Relaxed structures: Fm-3m Pt(111) on Pm-3m ZrRu(100)

5 cells of Pt(111) on 3 of ZrRu(100), with [1-21] along [011]; the film is strained by −0.8% and −4.5% in the plane and +3.6% along its normal. The learned potential PET-MAD placed the film on the substrate, for up to three pairs of terminations. DFT then relaxed up to 6 Å on each side of the interface, with the rest of the substrate held and the rest of the film rigid, and the same atoms of each slab alone.

The interface (Pt30Ru12Zr12), relaxed in r2SCAN+rVV10:
54
Lattice="3.2541 3.2541 0 -6.5082 3.2541 0 0 0 38.4" pbc="T T F"
Ru -1.629 1.621 6.545
Ru -4.883 4.875 6.545
Ru -1.629 4.875 6.545
Zr -3.255 3.247 7.797
Zr -0.001 3.247 7.797
Zr -3.255 6.502 7.797
Ru -1.628 1.624 9.531
Ru -4.882 4.878 9.531
Ru -1.628 4.878 9.531
Zr 0 0 11.089
Zr -3.254 3.254 11.089
Zr 0 3.254 11.089
Ru -1.63 1.625 12.749
Ru 1.623 1.623 12.749
Ru -1.63 4.879 12.749
Zr -3.26 3.249 14.379
Zr -0.007 3.249 14.378
Zr 3.249 3.25 14.375
Ru -1.636 1.618 15.981
Ru 1.618 1.622 15.981
Ru -1.637 4.875 15.984
Zr 3.193 3.197 17.679
Zr -3.244 3.261 17.694
Zr 0.016 3.28 17.691
Pt -3.712 2.01 19.977
Pt -1.155 2.704 19.977
Pt 1.512 3.347 19.994
Pt -5.633 4.025 19.958
Pt -3.072 4.689 19.992
Pt -0.65 1.219 22.395
Pt -2.611 3.166 22.412
Pt -0.007 3.812 22.412
Pt -4.553 5.127 22.42
Pt -1.949 5.776 22.397
Pt -2.124 1.655 24.741
Pt 0.477 2.309 24.749
Pt -1.477 4.264 24.743
Pt -4.076 3.61 24.75
Pt -3.425 6.216 24.753
Pt -3.623 2.099 27.064
Pt -1.019 2.75 27.064
Pt 1.584 3.401 27.064
Pt -5.575 4.052 27.064
Pt -2.972 4.703 27.064
Pt -0.59 1.226 29.402
Pt -2.542 3.178 29.402
Pt 0.061 3.829 29.402
Pt -4.495 5.131 29.402
Pt -1.892 5.781 29.402
Pt -2.115 1.656 31.785
Pt 0.488 2.307 31.785
Pt -4.068 3.608 31.785
Pt -1.465 4.259 31.785
Pt -3.417 6.212 31.785

The strained slab of Fm-3m Pt(111) alone (Pt30), relaxed in r2SCAN+rVV10:
30
Lattice="3.2541 3.2541 0 -6.5082 3.2541 0 0 0 25.6" pbc="T T F"
Pt -1.989 1.556 6.937
Pt 0.614 2.206 6.937
Pt -3.942 3.508 6.937
Pt -1.339 4.159 6.937
Pt -3.291 6.111 6.937
Pt 0.592 0.843 9.318
Pt -3.964 2.145 9.318
Pt -1.361 2.795 9.318
Pt 1.243 3.446 9.318
Pt -3.313 4.748 9.318
Pt -1.584 1.476 11.654
Pt 1.019 2.126 11.654
Pt -3.537 3.428 11.654
Pt -0.934 4.079 11.654
Pt -2.886 6.031 11.654
Pt -3.667 2.075 14.015
Pt -1.064 2.725 14.015
Pt 1.539 3.376 14.015
Pt -5.62 4.027 14.015
Pt -3.016 4.678 14.015
Pt -0.635 1.201 16.353
Pt -2.587 3.153 16.353
Pt 0.016 3.804 16.353
Pt -4.54 5.106 16.353
Pt -1.936 5.757 16.353
Pt -2.16 1.631 18.736
Pt 0.443 2.282 18.736
Pt -4.113 3.584 18.736
Pt -1.509 4.234 18.736
Pt -3.462 6.187 18.736
